Relaxed point defects in LaCuCdAs2 (P3m1)

Each is one defect in a periodic cell, named by the atoms that it adds and removes. Nearby atoms may have rearranged, and its site needn't be the most stable one. Unless it was free, the lattice is the bulk crystal's, which may come from another functional.

One As vacancy (As19Cd10Cu10La10, charge +3), loosely relaxed in r2SCAN:
49
Lattice="6.4366 3.7162 7.2997 -4.2911 7.4323 7.2997 -4.2911 -7.4323 7.2997" pbc="T T T"
As -2.113 -1.21 5.527
As 4.244 2.483 5.564
La -2.109 -3.728 7.224
La -4.281 0.023 7.348
La 2.239 3.78 7.427
La 0.015 -0.108 7.466
La -2.239 3.753 7.48
As -4.265 -2.527 9.031
As 0.017 -2.513 9.099
As -2.107 1.231 9.119
As 2.166 1.267 9.12
As -4.276 4.976 9.12
As 0.04 4.975 9.121
As 4.372 4.996 9.06
Cu -4.256 -4.929 9.247
Cu 0.015 2.505 9.4
Cu -2.138 -1.258 9.504
Cu 4.321 2.498 9.513
Cu -2.126 6.224 9.513
Cu 2.17 6.237 9.528
Cu 2.165 -1.256 9.607
Cu -4.285 2.452 9.613
Cd -4.329 -1.826 11.482
Cd 3.687 4.655 11.514
Cd -1.612 8.348 11.525
Cd -0.034 -2.511 11.732
Cd 2.126 8.679 11.741
Cd -6.473 1.203 11.772
Cd -2.115 1.245 11.769
Cd 2.138 1.237 11.773
Cd -4.3 4.938 11.752
Cd -0.05 4.959 11.786
As -2.163 -1.29 12.814
As 2.117 -1.254 12.767
As -4.292 2.452 12.754
As 0.009 2.494 12.801
As -6.456 -1.308 12.872
As -2.203 6.198 12.86
As 2.131 6.231 12.859
La -0.023 0.051 14.536
La -4.279 0.006 14.609
La -2.119 3.681 14.609
La -0.026 7.423 14.688
As -2.12 1.238 16.407
As -6.456 1.275 16.352
As 0.021 4.944 16.436
Cu -4.265 2.459 16.743
Cu 0.002 2.482 16.767
La -2.143 3.694 21.844

One As vacancy (As19Cd10Cu10La10, charge -3, atomic moments summing to 0.9 μB), loosely relaxed in r2SCAN:
49
Lattice="6.4366 3.7162 7.2997 -4.2911 7.4323 7.2997 -4.2911 -7.4323 7.2997" pbc="T T T"
La 0.007 0.006 0.031
Cd -1.638 1.625 4.618
Cd 1.64 1.547 4.691
As -2.141 -1.192 5.468
As 4.292 2.49 5.466
La -4.25 0.003 7.24
La -0.001 0.014 7.232
La -2.166 -3.709 7.345
La -2.154 3.737 7.278
La 2.163 3.724 7.275
As 0.026 -2.454 9.103
As -2.118 1.243 9.104
As 2.168 1.24 9.1
As -4.3 4.948 9.102
As 0.023 4.951 9.111
As -4.282 -2.468 9.168
Cu 0.013 2.492 9.23
As 4.318 4.937 9.196
Cu 2.169 -1.216 9.353
Cu -4.284 2.49 9.365
Cu -2.162 -1.224 9.48
Cu 4.283 2.48 9.466
Cu -2.144 6.208 9.507
Cu 2.164 6.202 9.482
Cu -4.274 -4.955 9.638
Cd -6.45 1.191 11.726
Cd 2.174 1.245 11.744
Cd -0.004 -2.464 11.766
Cd -2.183 1.175 11.757
Cd -4.322 4.919 11.768
Cd -0.009 4.91 11.764
Cd 2.134 8.678 11.766
Cd -4.34 -3.097 11.899
As -2.155 6.204 12.695
As -6.401 -1.271 12.766
As -2.211 -1.303 12.78
As 2.163 -1.238 12.814
As -4.318 2.442 12.837
As -0.011 2.423 12.818
As 2.158 6.161 12.759
La -0.035 7.466 14.454
La -4.307 -0.026 14.63
La -0.002 -0.044 14.616
La -2.156 3.745 14.57
As -2.116 1.251 16.398
As 0.032 4.985 16.36
As -6.402 1.242 16.493
Cu 0.024 2.514 16.717
Cu -4.273 2.484 16.751

One As vacancy (As19Cd10Cu10La10, charge +1), loosely relaxed in r2SCAN:
49
Lattice="6.4366 3.7162 7.2997 -4.2911 7.4323 7.2997 -4.2911 -7.4323 7.2997" pbc="T T T"
Cd -1.831 1.458 4.467
Cd 1.769 1.468 4.466
As -2.098 -1.123 5.448
As 4.179 2.464 5.473
La -2.155 -3.716 7.288
La -4.262 -0.002 7.287
La 0.013 -0.105 7.403
La -2.217 3.768 7.421
La 2.245 3.773 7.376
As -4.287 -2.481 9.108
As 0.024 -2.503 9.092
As -2.11 1.237 9.101
As 2.183 1.245 9.072
As -4.295 4.987 9.098
As 0.035 4.964 9.095
As 4.33 4.969 9.12
Cu 0.03 2.49 9.382
Cu -2.152 -1.252 9.534
Cu 2.186 -1.244 9.504
Cu -4.292 2.484 9.494
Cu 4.302 2.499 9.517
Cu -2.135 6.225 9.531
Cu 2.172 6.22 9.514
Cu -4.279 -4.942 9.739
Cd -0.032 -2.482 11.748
Cd -6.427 1.146 11.721
Cd 2.161 1.31 11.735
Cd 2.091 8.668 11.735
Cd -4.331 -2.949 11.762
Cd -2.184 1.168 11.758
Cd -4.297 4.952 11.761
Cd -0.01 4.994 11.753
As -2.245 -1.353 12.75
As 2.161 -1.235 12.723
As -2.191 6.293 12.738
As -6.392 -1.347 12.78
As -4.311 2.466 12.766
As -0.027 2.479 12.778
As 2.234 6.179 12.775
La -4.289 -0.015 14.596
La 0.002 0.005 14.561
La -2.132 3.719 14.564
La -0.002 7.435 14.571
As -2.119 1.248 16.379
As -6.442 1.25 16.399
As 0.03 4.954 16.368
Cu -4.28 2.459 16.753
Cu 0.014 2.489 16.753
La -2.141 3.709 21.835

One As vacancy (As19Cd10Cu10La10, charge -1), relaxed in r2SCAN:
49
Lattice="6.4366 3.7162 7.2997 -4.2911 7.4323 7.2997 -4.2911 -7.4323 7.2997" pbc="T T T"
Cd 1.823 1.653 4.589
Cd -1.782 1.675 4.657
As -2.159 -1.147 5.423
As 4.358 2.501 5.47
La -0.022 0.023 7.242
La -2.159 -3.705 7.29
La -2.261 3.739 7.37
La 2.259 3.752 7.371
As 0.02 -2.432 9.055
As -2.132 1.241 9.1
As 2.156 1.253 9.076
As 0.018 4.943 9.097
As -4.311 4.97 9.105
As -4.273 -2.477 9.161
As 4.336 4.954 9.205
Cu 0.009 2.483 9.322
Cu 2.162 -1.198 9.419
Cu -2.152 -1.224 9.462
Cu -4.317 2.479 9.462
Cu 4.293 2.496 9.528
Cu -2.145 6.22 9.517
Cu 2.176 6.22 9.54
Cu -4.244 -4.962 9.605
Cd -0.012 -2.467 11.728
Cd -6.42 1.118 11.725
Cd 2.14 1.26 11.733
Cd -4.262 -3.235 11.842
Cd -2.211 1.106 11.752
Cd -0.07 4.907 11.758
Cd -4.331 4.95 11.77
Cd 2.19 8.647 11.752
As 2.18 -1.262 12.749
As -2.192 6.3 12.664
As -6.305 -1.373 12.769
As -2.246 -1.387 12.78
As -0.055 2.4 12.802
As -4.311 2.454 12.791
As 2.091 6.148 12.774
La -0.052 7.458 14.484
La -8.553 0.004 14.612
La -4.293 -0.023 14.637
La 0.014 -0.036 14.618
La -2.151 3.748 14.559
La 2.14 3.72 14.552
As -6.408 1.268 16.432
As -2.114 1.27 16.386
As 0.005 4.984 16.367
Cu 0.039 2.513 16.735
Cu -4.272 2.498 16.758

One As vacancy (As19Cd10Cu10La10, charge -2, atomic moments summing to 0.4 μB), loosely relaxed in r2SCAN:
49
Lattice="6.4366 3.7162 7.2997 -4.2911 7.4323 7.2997 -4.2911 -7.4323 7.2997" pbc="T T T"
Cd -1.817 1.65 4.637
Cd 1.823 1.656 4.574
As -2.171 -1.148 5.426
As 4.35 2.491 5.497
La -0.029 0.092 7.207
La -2.164 -3.685 7.293
La -2.206 3.714 7.341
La 2.237 3.74 7.348
La -4.259 7.425 7.323
As 0.014 -2.413 9.07
As -2.141 1.236 9.112
As 2.168 1.255 9.099
As -4.288 4.961 9.125
As 0.033 4.96 9.108
As -4.281 -2.477 9.163
As 4.342 4.962 9.201
Cu 0.007 2.497 9.259
Cu 2.145 -1.195 9.37
Cu -2.17 -1.223 9.471
Cu -4.315 2.481 9.457
Cu 4.305 2.494 9.521
Cu -2.119 6.227 9.544
Cu 2.175 6.22 9.51
Cu -4.249 -4.964 9.589
Cd -0.014 -2.478 11.742
Cd -6.416 1.108 11.735
Cd 2.145 1.235 11.75
Cd -2.205 1.102 11.764
Cd -4.339 4.95 11.785
Cd -0.087 4.927 11.766
Cd 2.18 8.648 11.768
Cd -4.251 -3.325 11.855
As -2.208 6.334 12.665
As -6.293 -1.386 12.759
As -2.25 -1.388 12.784
As 2.181 -1.279 12.776
As -0.056 2.411 12.802
As -4.307 2.451 12.805
As 2.075 6.152 12.791
La -0.034 7.466 14.505
La -4.288 -0.031 14.638
La 0.014 -0.04 14.609
La 2.149 3.713 14.558
La -2.154 3.766 14.556
As -6.388 1.264 16.428
As -2.114 1.272 16.396
As 0.003 4.986 16.371
Cu -4.271 2.529 16.713
Cu 0.022 2.51 16.732

One La vacancy (As20Cd10Cu10La9, charge -3), loosely relaxed in r2SCAN:
49
Lattice="6.4366 3.7162 7.2997 -4.2911 7.4323 7.2997 -4.2911 -7.4323 7.2997" pbc="T T T"
Cd -2.152 1.223 4.421
Cd 2.211 1.279 4.433
As -2.165 -1.253 5.578
As -0.006 2.462 5.565
As 4.309 2.472 5.553
La -2.161 -3.789 7.318
La -4.285 -0.002 7.32
La 0.008 -0.018 7.294
La 2.218 3.736 7.277
La -2.182 3.773 7.299
As -4.255 -2.485 9.107
As 0.029 -2.468 9.119
As -2.116 1.249 9.116
As 2.193 1.263 9.095
As -4.273 4.996 9.106
As 0.016 4.956 9.117
As 4.351 4.951 9.097
Cu -4.27 -4.972 9.328
Cu 4.352 2.529 9.271
Cu -2.124 -1.231 9.44
Cu -4.28 2.538 9.427
Cu 0.033 2.487 9.364
Cu -2.179 6.224 9.352
Cu 2.199 6.173 9.425
Cu 2.171 -1.209 9.471
Cd -4.329 4.938 11.727
Cd -4.386 -2.488 11.772
Cd 0.016 -2.519 11.795
Cd -6.509 1.189 11.801
Cd -2.171 1.229 11.769
Cd 2.144 1.172 11.761
Cd -0.045 4.949 11.764
Cd 2.129 8.693 11.784
As -6.465 -1.252 12.843
As 2.127 -1.251 12.825
As -2.171 -1.25 12.804
As -4.31 2.461 12.839
As -0.01 2.464 12.838
As 2.128 6.173 12.829
As -2.17 6.183 12.861
La 0.022 -0.07 14.603
La -4.355 0.002 14.631
La -2.147 3.718 14.633
La 0.03 7.48 14.592
As -6.46 1.213 16.402
As -2.124 1.219 16.411
As 0.039 4.962 16.425
Cu 0.013 2.466 16.75
Cu -4.322 2.463 16.79

One Cu vacancy (As20Cd10Cu9La10, charge -1), loosely relaxed in r2SCAN:
49
Lattice="6.4366 3.7162 7.2997 -4.2911 7.4323 7.2997 -4.2911 -7.4323 7.2997" pbc="T T T"
La -0.002 0.034 0.103
Cd -2.143 1.223 4.397
Cd 2.093 1.25 4.396
As -2.173 -1.257 5.527
As -0.034 2.456 5.524
As 4.277 2.467 5.522
La -4.283 0.035 7.284
La -0.017 -0.004 7.29
La -2.147 3.714 7.288
La 2.129 3.703 7.273
La -2.168 -3.729 7.412
As 0.039 -2.476 9.125
As -4.252 -2.342 9.079
As 2.157 1.219 9.107
As -2.115 1.273 9.106
As 0.02 4.925 9.1
As 4.216 4.896 9.074
As -4.276 4.952 9.119
Cu 2.155 -1.229 9.423
Cu 4.268 2.462 9.443
Cu -2.108 6.157 9.436
Cu -2.111 -1.178 9.451
Cu -4.278 2.496 9.458
Cu 0.018 2.471 9.451
Cu 2.131 6.189 9.452
Cd -4.321 -2.522 11.698
Cd -0.034 4.926 11.748
Cd 0.004 -2.484 11.776
Cd -6.467 1.23 11.766
Cd -2.177 1.225 11.757
Cd 2.123 1.208 11.762
Cd -4.327 4.939 11.769
Cd 2.127 8.681 11.762
As -2.147 -1.258 12.793
As -6.447 -1.243 12.829
As -0.017 2.449 12.833
As -4.315 2.47 12.837
As -2.165 6.192 12.812
As 2.13 6.19 12.783
As 2.144 -1.248 12.875
La -4.248 -0.03 14.587
La -2.138 3.714 14.599
La 0.002 7.438 14.586
La 0.042 -0.034 14.709
As -6.3 1.166 16.38
As -2.085 1.248 16.417
As 0.018 4.994 16.411
Cu -4.231 2.464 16.74
Cu 0.036 2.545 16.74

One Cd vacancy (As20Cd9Cu10La10, charge -2), loosely relaxed in r2SCAN:
49
Lattice="6.4366 3.7162 7.2997 -4.2911 7.4323 7.2997 -4.2911 -7.4323 7.2997" pbc="T T T"
La 0.02 0.006 0.034
Cd -2.11 1.241 4.474
As -2.169 -1.264 5.526
As 0.042 2.438 5.493
As 4.24 2.448 5.51
La 0.036 0.001 7.214
La 2.163 3.693 7.231
La -4.28 -0.005 7.292
La -2.125 3.722 7.27
La -2.135 -3.772 7.365
As -4.264 -2.468 9.113
As 0.038 -2.45 9.112
As -2.11 1.246 9.092
As 2.173 1.245 9.098
As 0.028 4.941 9.112
As -4.278 4.95 9.111
As 4.309 4.958 9.121
Cu -2.12 -1.216 9.429
Cu 2.171 -1.211 9.41
Cu -4.275 2.496 9.407
Cu 0.023 2.483 9.393
Cu 4.3 2.491 9.423
Cu -4.242 -4.967 9.53
Cu -2.136 6.211 9.521
Cu 2.155 6.199 9.455
Cd -6.468 1.232 11.748
Cd -2.174 1.222 11.743
Cd 2.121 1.227 11.744
Cd -4.307 -2.544 11.773
Cd -0.03 -2.541 11.771
Cd -4.274 4.969 11.767
Cd -0.08 4.961 11.765
Cd 2.072 8.687 11.776
As -6.444 -1.25 12.795
As -2.166 -1.24 12.816
As 2.123 -1.239 12.819
As -4.311 2.463 12.813
As -0.018 2.456 12.83
As -2.166 6.226 12.801
As 2.13 6.172 12.8
La -0.031 7.461 14.513
La -0.006 -0.025 14.626
La -2.159 3.743 14.581
La -4.327 0.012 14.664
As -2.114 1.244 16.419
As 0.03 4.969 16.395
As -6.407 1.231 16.469
Cu 0.019 2.495 16.749
Cu -4.292 2.491 16.81

One interstitial As atom (As21Cd10Cu10La10, charge +1), loosely relaxed in r2SCAN:
51
Lattice="6.4366 3.7162 7.2997 -4.2911 7.4323 7.2997 -4.2911 -7.4323 7.2997" pbc="T T T"
As 0.02 0.004 2.73
Cd 2.169 1.235 4.532
Cd -2.219 1.244 4.555
As 4.292 2.482 5.495
As -2.192 -1.258 5.569
As -0.02 2.49 5.552
La -2.142 -3.702 7.281
La -4.293 -0.013 7.332
La 0.01 -0.013 7.316
La -2.132 3.704 7.294
La 2.131 3.728 7.261
As -4.255 -2.497 9.113
As 0.045 -2.463 9.094
As -2.097 1.225 9.108
As 2.176 1.258 9.117
As -4.267 4.832 9.146
As -0.012 4.982 9.123
As 4.176 5.019 9.167
Cu 0.02 2.502 9.446
Cu -4.279 -4.94 9.488
Cu -2.103 -1.243 9.484
Cu 2.165 -1.226 9.496
Cu -4.266 2.383 9.539
Cu 4.273 2.504 9.489
Cu -2.148 6.2 9.473
Cu 2.056 6.246 9.483
Cd -4.312 -2.487 11.747
Cd -0.019 -2.473 11.731
Cd -2.152 1.227 11.746
Cd 2.131 8.647 11.74
Cd -6.466 1.218 11.75
Cd 2.119 1.237 11.756
Cd -0.017 4.928 11.762
Cd -4.313 4.916 11.852
As -6.447 -1.263 12.796
As -2.156 -1.252 12.798
As 2.13 -1.234 12.787
As -4.3 2.441 12.809
As -0.013 2.461 12.818
As 2.099 6.192 12.847
As -2.123 6.164 12.864
La -4.259 -0.007 14.571
La 0.001 0.011 14.577
La -2.118 3.723 14.598
La -0.014 7.42 14.607
As -6.279 1.318 16.43
As -2.081 1.25 16.399
As 0.018 4.95 16.417
Cu -4.16 2.542 16.77
Cu 0.031 2.489 16.802
La -2.144 3.727 21.8

One interstitial As atom (As21Cd10Cu10La10, charge +3), loosely relaxed in r2SCAN:
51
Lattice="6.4366 3.7162 7.2997 -4.2911 7.4323 7.2997 -4.2911 -7.4323 7.2997" pbc="T T T"
Cd -2.234 1.228 4.471
Cd 2.071 1.079 4.59
As -2.201 -1.252 5.512
As -0.076 2.445 5.537
As 4.236 2.424 5.543
La -2.159 -3.707 7.141
La -0.035 -0.001 7.306
La 2.107 3.698 7.348
La 6.358 3.665 7.346
La -2.19 3.694 7.381
As -2.158 1.169 9.136
As 2.14 1.228 9.139
As 0.003 4.928 9.142
As 4.298 4.952 9.138
As 0.079 -2.473 9.184
As -4.408 -2.444 9.189
As -4.3 4.943 9.157
Cu -4.324 -4.92 9.525
Cu -2.179 -1.32 9.524
Cu -0.02 2.44 9.549
Cu 2.142 6.184 9.536
Cu 2.213 -1.188 9.61
Cu -4.282 2.454 9.59
Cu 4.276 2.456 9.559
Cu -2.14 6.072 9.755
As -2.192 -3.762 10.314
Cd -6.504 1.186 11.781
Cd -2.196 1.223 11.772
Cd 2.079 1.227 11.771
Cd -4.381 4.893 11.781
Cd -0.017 4.904 11.779
Cd 2.075 8.612 11.787
Cd -4.499 -2.451 11.887
Cd 0.04 -2.472 11.886
As -2.22 -1.271 12.802
As -4.345 2.42 12.828
As -0.051 2.433 12.835
As -2.199 6.087 12.817
As -6.567 -1.247 12.906
As 2.124 -1.246 12.858
As 2.089 6.166 12.853
La -4.306 -0.066 14.625
La -0.08 -0.031 14.583
La -2.144 3.671 14.591
La 2.109 3.729 14.581
La -0.039 7.395 14.652
As -2.177 1.231 16.444
As -0.004 4.938 16.448
As -6.447 1.196 16.472
Cu -4.325 2.473 16.866
Cu -0.134 2.529 16.861

One interstitial As atom (As21Cd10Cu10La10, charge -1, atomic moments summing to 1.2 μB), relaxed in r2SCAN:
51
Lattice="6.4366 3.7162 7.2997 -4.2911 7.4323 7.2997 -4.2911 -7.4323 7.2997" pbc="T T T"
As -0.112 0.058 2.919
Cd -2.194 1.24 4.531
Cd 2.15 1.242 4.518
As 4.286 2.48 5.531
As -2.177 -1.266 5.649
As -0.008 2.49 5.63
La -2.133 -3.745 7.305
La -4.291 -0.039 7.325
La 0.032 0.009 7.343
La -2.149 3.718 7.298
La 2.137 3.742 7.301
As -4.248 -2.509 9.129
As 0.06 -2.475 9.107
As -2.091 1.214 9.109
As -4.272 4.791 9.092
As -0.02 4.993 9.137
As 4.158 5.063 9.072
As 2.184 1.262 9.152
Cu -4.267 -4.97 9.442
Cu -2.105 -1.27 9.439
Cu -4.256 2.384 9.414
Cu 0.016 2.522 9.425
Cu -2.208 6.224 9.429
Cu 2.06 6.281 9.42
Cu 2.182 -1.23 9.476
Cu 4.289 2.5 9.468
Cd -2.165 1.227 11.74
Cd -4.317 -2.523 11.762
Cd -0.018 -2.493 11.752
Cd -6.458 1.229 11.759
Cd 2.146 1.244 11.787
Cd -4.311 4.942 11.806
Cd -0.027 4.941 11.769
Cd 2.109 8.654 11.754
As -6.452 -1.254 12.789
As -2.166 -1.249 12.771
As 2.133 -1.246 12.799
As -4.295 2.463 12.796
As -0.017 2.468 12.807
As 2.114 6.174 12.827
As -2.126 6.171 12.899
La -8.575 -0.003 14.589
La -4.275 0.014 14.572
La 0.005 0.011 14.578
La -2.113 3.694 14.589
La 0.008 7.421 14.619
As -6.244 1.309 16.406
As -2.07 1.273 16.413
As 0.027 4.933 16.421
Cu -4.164 2.527 16.698
Cu 0.058 2.478 16.803

One interstitial As atom (As21Cd10Cu10La10, charge -3), loosely relaxed in r2SCAN:
51
Lattice="6.4366 3.7162 7.2997 -4.2911 7.4323 7.2997 -4.2911 -7.4323 7.2997" pbc="T T T"
La -0.009 -0.012 0.062
As -0.335 0.175 3.129
Cd 2.079 1.235 4.493
Cd -2.22 1.26 4.591
As 4.273 2.465 5.494
As 0.012 2.515 5.749
As -2.189 -1.271 5.807
La -2.148 -3.792 7.34
La -4.31 -0.044 7.35
La -2.13 3.734 7.32
La 2.184 3.741 7.312
La 0.074 0.016 7.359
As 4.196 5.061 8.918
As 0.065 -2.492 9.122
As -2.082 1.22 9.127
As -4.256 4.777 9.07
As 0.018 4.978 9.147
As -4.253 -2.514 9.165
As 2.215 1.26 9.18
Cu -2.111 -1.255 9.298
Cu -4.277 -4.996 9.386
Cu 2.183 -1.219 9.434
Cu -4.255 2.372 9.358
Cu 0.043 2.496 9.387
Cu 4.342 2.455 9.44
Cu -2.207 6.214 9.382
Cu 2.126 6.25 9.377
Cd 2.114 8.666 11.748
Cd -4.329 -2.553 11.786
Cd -0.022 -2.49 11.767
Cd -6.446 1.236 11.773
Cd -2.18 1.233 11.751
Cd 2.199 1.283 11.81
Cd -0.026 4.948 11.768
Cd -4.351 5.006 11.791
As -6.46 -1.245 12.791
As -2.178 -1.242 12.765
As 2.139 -1.238 12.78
As -4.297 2.496 12.794
As -0.019 2.478 12.787
As 2.113 6.185 12.823
As -2.125 6.165 12.897
La -4.268 -0.01 14.563
La 0.033 0.009 14.554
La -2.115 3.695 14.581
La 0.024 7.442 14.62
As -6.245 1.27 16.377
As -2.069 1.251 16.406
As 0.02 4.933 16.439
Cu -4.174 2.502 16.653
Cu 0.044 2.466 16.743

One interstitial As atom (As21Cd10Cu10La10, charge +2, atomic moments summing to 0.6 μB), loosely relaxed in r2SCAN:
51
Lattice="6.4366 3.7162 7.2997 -4.2911 7.4323 7.2997 -4.2911 -7.4323 7.2997" pbc="T T T"
Cd -2.22 1.221 4.483
Cd 2.075 1.135 4.597
As -2.204 -1.254 5.52
As -0.085 2.437 5.584
As 4.255 2.421 5.582
La -2.182 -3.722 7.19
La -0.038 -0.009 7.312
La 6.377 3.669 7.345
La -2.189 3.697 7.385
La 2.107 3.691 7.356
As -2.156 1.18 9.146
As 2.143 1.228 9.139
As 0.008 4.924 9.148
As 4.295 4.947 9.146
As -4.436 -2.438 9.2
As 0.095 -2.444 9.177
As -4.306 4.929 9.16
Cu -4.33 -4.938 9.508
Cu -2.187 -1.279 9.542
Cu -0.011 2.443 9.542
Cu 2.141 6.193 9.509
Cu 2.214 -1.191 9.573
Cu -4.294 2.453 9.583
Cu 4.275 2.454 9.558
Cu -2.149 6.07 9.718
As -2.178 -3.757 10.163
Cd -6.504 1.185 11.786
Cd -2.204 1.21 11.784
Cd 2.08 1.218 11.775
Cd -4.375 4.898 11.79
Cd -0.031 4.911 11.785
Cd 2.083 8.618 11.792
Cd -4.452 -2.479 11.896
Cd 0.004 -2.494 11.883
As 2.11 -1.257 12.849
As -4.345 2.422 12.838
As -0.053 2.435 12.835
As -2.2 6.112 12.824
As -6.547 -1.259 12.898
As -2.215 -1.263 12.854
As 2.092 6.162 12.851
La -4.321 -0.058 14.63
La -0.068 -0.025 14.585
La -2.147 3.691 14.592
La 2.099 3.721 14.597
La -0.032 7.395 14.647
As -2.185 1.242 16.448
As 0.004 4.948 16.446
As -6.445 1.129 16.48
Cu -4.327 2.468 16.819
Cu -0.133 2.529 16.837

One interstitial As atom (As21Cd10Cu10La10, charge -2, atomic moments summing to 0.6 μB), loosely relaxed in r2SCAN:
51
Lattice="6.4366 3.7162 7.2997 -4.2911 7.4323 7.2997 -4.2911 -7.4323 7.2997" pbc="T T T"
As -0.13 0.067 3.006
Cd -2.183 1.231 4.511
Cd 2.133 1.214 4.521
As 4.274 2.473 5.514
As -2.182 -1.258 5.694
As -0.005 2.485 5.665
La -2.14 -3.749 7.313
La -4.295 -0.043 7.345
La -2.141 3.74 7.303
La 2.148 3.75 7.299
La -4.274 7.429 7.303
La 0.049 0.009 7.366
As 4.168 5.054 9.004
As -4.257 -2.507 9.135
As 0.052 -2.49 9.12
As -2.083 1.223 9.118
As -4.27 4.815 9.074
As 2.206 1.258 9.165
As -0.004 4.979 9.153
Cu -2.209 6.239 9.349
Cu -4.286 -4.987 9.388
Cu -2.113 -1.273 9.443
Cu -4.247 2.405 9.414
Cu 0.041 2.51 9.408
Cu 4.308 2.524 9.406
Cu 2.083 6.259 9.378
Cu 2.18 -1.231 9.467
Cd -2.177 1.235 11.748
Cd -4.325 -2.554 11.763
Cd -0.031 -2.492 11.765
Cd -6.46 1.246 11.77
Cd 2.156 1.265 11.797
Cd -0.026 4.941 11.78
Cd -4.301 4.977 11.81
Cd 2.097 8.637 11.756
As -6.462 -1.253 12.746
As -2.189 -1.244 12.749
As 2.126 -1.236 12.787
As -4.299 2.485 12.802
As -0.024 2.471 12.807
As 2.13 6.161 12.832
As -2.114 6.158 12.945
La -4.294 -0.003 14.574
La 0.019 0.008 14.58
La -2.106 3.687 14.605
La 0.016 7.42 14.624
As -6.264 1.306 16.388
As -2.075 1.256 16.417
As 0.035 4.945 16.437
Cu -4.179 2.513 16.702
Cu 0.044 2.488 16.813

One interstitial La atom (As20Cd10Cu10La11, charge +3), loosely relaxed in r2SCAN:
51
Lattice="6.4366 3.7162 7.2997 -4.2911 7.4323 7.2997 -4.2911 -7.4323 7.2997" pbc="T T T"
La -0.011 0.012 3.577
Cd 2.532 1.437 4.54
As -2.091 -1.187 5.487
As -0.012 2.376 5.475
As 4.423 2.556 5.731
La -2.118 -3.652 7.332
La -2.109 3.661 7.302
La 2.077 3.716 7.292
La -4.294 0.003 7.355
La -0.015 -0.008 7.537
As -4.278 -2.448 9.106
As -4.259 4.944 9.138
As 4.299 4.984 9.118
As 0.03 -2.518 9.188
As -2.146 1.253 9.169
As 2.151 1.257 9.164
Cu 4.253 2.487 9.178
As 0.049 4.916 9.155
Cu -4.275 -4.848 9.274
Cu -2.039 6.144 9.328
Cu -4.276 2.461 9.476
Cu 2.131 6.22 9.479
Cu 2.167 -1.253 9.617
Cu -2.141 -1.249 9.614
Cu 0.009 2.482 9.626
Cd -4.286 -2.548 11.74
Cd 3.804 5.121 11.745
Cd 0.033 -2.459 11.811
Cd -6.429 1.189 11.774
Cd -2.154 1.2 11.794
Cd 2.148 1.31 11.796
Cd -4.358 4.486 11.764
Cd -0.117 4.973 11.787
Cd 2.138 8.676 11.775
As -6.404 -1.295 12.817
As -2.146 -1.284 12.795
As 2.185 -1.184 12.794
As -0.028 2.501 12.81
As -2.261 6.237 12.797
As -4.297 2.31 12.991
As 1.951 6.271 12.966
La -8.451 0.07 14.458
La -4.226 -0.081 14.63
La -0.005 0.053 14.553
La -2.127 3.722 14.665
La -0.094 7.395 14.7
As -2.102 1.232 16.449
As -6.364 1.257 16.498
As 0.026 4.955 16.459
Cu -4.213 2.474 16.793
Cu 0.014 2.495 16.812

One interstitial La atom (As20Cd10Cu10La11, charge +2, atomic moments summing to 0.5 μB), loosely relaxed in r2SCAN:
51
Lattice="6.4366 3.7162 7.2997 -4.2911 7.4323 7.2997 -4.2911 -7.4323 7.2997" pbc="T T T"
La -0.006 0.014 3.625
Cd 2.552 1.458 4.519
As -2.097 -1.195 5.497
As -0.007 2.387 5.477
As 4.436 2.564 5.732
La -2.124 -3.667 7.332
La -2.111 3.668 7.291
La 2.082 3.714 7.289
La -4.302 -0.007 7.359
La -0.004 -0.011 7.47
As -4.274 -2.444 9.117
As -4.257 4.942 9.131
As 4.301 4.983 9.106
As 0.032 -2.497 9.184
As -2.13 1.245 9.161
As 2.142 1.254 9.166
Cu 4.247 2.487 9.186
As 0.045 4.926 9.156
Cu -4.277 -4.839 9.281
Cu -2.041 6.146 9.326
Cu -4.263 2.458 9.46
Cu 0.012 2.496 9.541
Cu 2.137 6.216 9.471
Cu -2.135 -1.246 9.603
Cu 2.168 -1.249 9.626
Cd -4.356 4.471 11.746
Cd 3.776 5.094 11.713
Cd -4.293 -2.536 11.755
Cd 0.033 -2.461 11.809
Cd -6.451 1.174 11.788
Cd -2.143 1.199 11.786
Cd 2.145 1.286 11.802
Cd -0.121 4.96 11.79
Cd 2.142 8.688 11.783
As -6.411 -1.292 12.834
As -2.148 -1.277 12.804
As 2.176 -1.199 12.805
As -0.026 2.492 12.822
As -2.252 6.23 12.803
As -4.296 2.303 12.983
As 1.95 6.264 12.956
La -4.237 -0.07 14.648
La -0.002 0.05 14.566
La -8.456 0.069 14.554
La -2.122 3.728 14.665
La -0.096 7.397 14.707
As -2.102 1.24 16.454
As -6.362 1.268 16.487
As 0.032 4.951 16.468
Cu -4.22 2.495 16.78
Cu 0.012 2.494 16.812

One interstitial Cu atom (As20Cd10Cu11La10, charge +1), loosely relaxed in r2SCAN:
51
Lattice="6.4366 3.7162 7.2997 -4.2911 7.4323 7.2997 -4.2911 -7.4323 7.2997" pbc="T T T"
Cu 0.002 -0.007 2.895
Cd -2.2 1.241 4.485
Cd 2.134 1.23 4.484
As -2.162 -1.251 5.511
As -0.021 2.467 5.524
As 4.271 2.461 5.484
La -2.143 -3.703 7.304
La -4.281 -0.001 7.327
La -0.006 -0.012 7.326
La -2.134 3.714 7.313
La 2.147 3.72 7.301
As -4.264 -2.484 9.108
As 0.023 -2.47 9.107
As -2.115 1.246 9.115
As 2.185 1.248 9.101
As -4.254 4.999 9.106
As 0.033 4.961 9.109
As 4.338 4.953 9.105
Cu -4.275 -4.948 9.507
Cu -2.134 -1.227 9.494
Cu 2.167 -1.228 9.487
Cu -4.259 2.493 9.544
Cu 0.024 2.487 9.476
Cu 4.303 2.494 9.512
Cu -2.112 6.218 9.526
Cu 2.158 6.221 9.518
Cd -4.295 -2.493 11.748
Cd -0.035 -2.477 11.743
Cd -6.453 1.223 11.741
Cd 2.113 1.243 11.744
Cd -0.029 4.929 11.75
Cd 2.129 8.644 11.739
Cd -2.154 1.22 11.757
Cd -4.314 4.903 11.788
As -6.44 -1.264 12.786
As -2.157 -1.253 12.825
As 2.133 -1.237 12.78
As -4.303 2.446 12.814
As -0.014 2.468 12.823
As -2.161 6.176 12.817
As 2.114 6.186 12.817
La -4.277 -0.021 14.607
La 0.011 0.005 14.596
La -2.142 3.72 14.624
La 0.001 7.425 14.611
As -6.425 1.233 16.403
As -2.121 1.241 16.402
As 0.038 4.971 16.408
Cu -4.266 2.502 16.832
Cu 0.02 2.491 16.794
La -2.134 3.72 21.746
